Relaxed structures: Al0.0625Ga0.9375As0.3125P0.6875/Al0.375Ga0.625As0.75P0.25 on In0.125Ga0.875P(110)

Each layer is strained to the substrate's lattice, and an alloy is one quasirandom cell.

Bulk Al0.0625Ga0.9375As0.3125P0.6875, strained in its (110) plane (1 Al, 5 As, 15 Ga and 11 P atoms), relaxed in r2SCAN+rVV10:
32
Lattice="7.7655 0 0 0 10.982 0 0 0 7.7922" pbc="T T T"
Ga 7.724 0.003 0.928
P 1.933 4.152 0.966
As 5.825 4.151 0.965
Ga 0.037 5.546 0.974
Al 3.837 5.543 0.969
As 1.933 9.572 0.968
P 5.835 9.573 0.966
Ga 3.927 10.944 0.973
As 0.002 1.367 2.937
As 3.881 1.371 2.938
Ga 1.937 2.82 2.923
P 3.885 6.866 2.938
P 7.764 6.861 2.936
Ga 5.835 8.23 2.926
Ga 5.829 2.794 2.974
Ga 1.932 8.199 2.974
P 1.935 4.153 4.876
P 5.831 4.154 4.879
Ga 3.888 5.497 4.877
Ga 7.76 5.503 4.871
P 1.932 9.573 4.878
P 5.834 9.575 4.878
Ga 0.006 10.937 4.914
Ga 3.877 10.897 4.872
P 0.003 1.372 6.801
As 3.881 1.371 6.803
Ga 1.899 2.785 6.815
Ga 5.868 2.754 6.767
P 3.884 6.863 6.803
P 7.764 6.861 6.804
Ga 1.94 8.189 6.767
Ga 5.826 8.218 6.814

Bulk Al0.375Ga0.625As0.75P0.25, strained in its (110) plane (6 Al, 12 As, 10 Ga and 4 P atoms), relaxed in r2SCAN+rVV10:
32
Lattice="7.7655 0 0 0 10.982 0 0 0 8.024" pbc="T T T"
As 1.924 4.104 1.013
As 5.84 4.103 1.016
Ga 0.001 5.549 1.048
Ga 3.881 5.496 1.012
P 1.927 9.595 1.019
P 5.837 9.599 1.026
Ga 3.877 10.91 1.018
Al 0.002 10.955 1.05
P 0.005 1.338 2.99
As 3.887 1.343 2.994
Ga 1.905 2.718 2.999
Al 5.872 2.719 3.002
P 0 6.881 2.994
As 3.882 6.873 2.995
Ga 1.903 8.249 2.964
Ga 5.862 8.248 2.966
Al 0 0.052 4.966
As 1.925 4.106 4.999
As 5.839 4.106 5
Ga 3.88 5.518 5.005
Ga 0.002 5.567 4.967
As 1.922 9.589 5.002
As 5.843 9.589 5.001
Ga 3.88 10.978 5.003
As 3.883 1.335 7.038
As 7.764 1.32 7.038
Al 1.929 2.752 7.024
Al 5.836 2.758 7.026
As 3.884 6.874 7.035
As 7.76 6.875 7.033
Ga 1.933 8.292 7.069
Al 5.828 8.303 7.072

A superlattice of the two layers (14 Al, 34 As, 50 Ga and 30 P atoms), relaxed in r2SCAN:
128
Lattice="7.7655 0 0 0 10.982 0 0 0 31.6325" pbc="T T T"
P 1.942 4.141 1.015
As 5.814 4.141 0.997
Ga 0.038 5.514 1.016
Al 3.835 5.529 1.034
As 1.944 9.573 0.979
P 5.82 9.577 0.996
Ga 3.924 10.963 0.96
Ga 7.723 10.95 0.972
As 0.002 1.357 2.965
As 3.881 1.361 2.95
Ga 1.938 2.804 2.962
Ga 5.827 2.78 3.002
P 3.884 6.863 2.981
P 7.764 6.858 2.956
Ga 1.935 8.193 2.988
Ga 5.83 8.222 2.95
P 1.935 4.146 4.904
P 5.833 4.146 4.905
Ga 3.889 5.489 4.912
Ga 7.762 5.5 4.895
P 1.931 9.563 4.9
P 5.836 9.564 4.902
Ga 0.006 10.927 4.941
Ga 3.878 10.883 4.887
P 0.003 1.362 6.83
As 3.882 1.359 6.822
Ga 5.868 2.745 6.794
Ga 1.9 2.773 6.836
P 0.001 6.855 6.832
P 3.886 6.856 6.836
Ga 1.942 8.184 6.799
Ga 5.828 8.21 6.839
P 1.934 4.144 8.772
As 5.826 4.142 8.785
Ga 0.039 5.537 8.793
Al 3.838 5.533 8.788
As 1.936 9.566 8.798
P 5.838 9.565 8.783
Ga 3.931 10.937 8.792
Ga 7.726 10.979 8.754
Ga 1.939 2.817 10.727
Ga 5.837 8.214 10.737
As 0.005 1.363 10.762
As 3.884 1.368 10.758
Ga 5.832 2.793 10.799
P 0.001 6.848 10.759
P 3.886 6.854 10.755
Ga 1.935 8.187 10.807
P 1.939 4.15 12.674
P 5.83 4.151 12.712
Ga 0 5.503 12.705
Ga 3.887 5.503 12.704
P 1.937 9.561 12.716
P 5.833 9.562 12.68
Ga 0.005 10.916 12.73
Ga 3.882 10.885 12.69
P 0.002 1.336 14.624
As 3.883 1.334 14.637
Ga 1.897 2.731 14.559
Ga 5.872 2.728 14.582
P 0.002 6.884 14.633
P 3.885 6.883 14.625
Ga 5.83 8.23 14.63
Ga 1.941 8.227 14.654
Ga 3.886 5.51 16.533
Al 0.002 0.004 16.585
As 1.917 4.119 16.557
As 5.85 4.115 16.574
Ga 7.764 5.583 16.593
P 1.916 9.592 16.586
P 5.848 9.595 16.572
Ga 3.879 10.892 16.609
P 0.003 1.347 18.543
Ga 1.904 2.731 18.55
As 3.882 6.876 18.537
Ga 1.9 8.257 18.532
Ga 5.865 8.258 18.522
As 3.887 1.348 18.566
Al 5.872 2.729 18.561
P -0.001 6.887 18.558
Al 7.764 0.06 20.52
Ga 7.765 5.57 20.524
Ga 3.879 0.007 20.576
As 1.925 4.112 20.558
As 5.836 4.113 20.559
Ga 3.879 5.527 20.556
As 1.921 9.599 20.565
As 5.841 9.598 20.56
As 3.882 1.349 22.603
As 7.763 1.331 22.592
Al 1.926 2.763 22.59
Al 5.836 2.767 22.584
As 3.884 6.88 22.589
As 7.758 6.878 22.59
Ga 1.93 8.295 22.624
Al 5.828 8.309 22.63
As 1.922 4.11 24.61
As 5.839 4.11 24.597
Ga 3.88 5.504 24.593
Ga 7.764 5.556 24.631
P 1.925 9.605 24.589
P 5.836 9.608 24.606
Ga 3.876 10.918 24.598
Al 0 10.963 24.626
Ga 1.902 8.262 26.531
P 0.003 1.342 26.567
As 3.886 1.346 26.575
Ga 1.903 2.721 26.6
Al 5.871 2.719 26.577
As 3.881 6.883 26.579
P 7.764 6.895 26.57
Ga 5.86 8.264 26.553
Ga 7.764 5.567 28.531
Ga 3.877 0.009 28.588
Al 7.764 0.074 28.552
As 1.921 4.106 28.608
As 5.843 4.106 28.569
Ga 3.882 5.509 28.579
As 1.916 9.605 28.561
As 5.844 9.602 28.598
As 0.004 1.37 30.612
As 3.879 1.377 30.603
Al 5.831 2.788 30.614
As 3.886 6.847 30.617
As 7.755 6.851 30.605
Ga 1.935 8.252 30.577
Al 1.934 2.814 30.688
Al 5.822 8.286 30.651
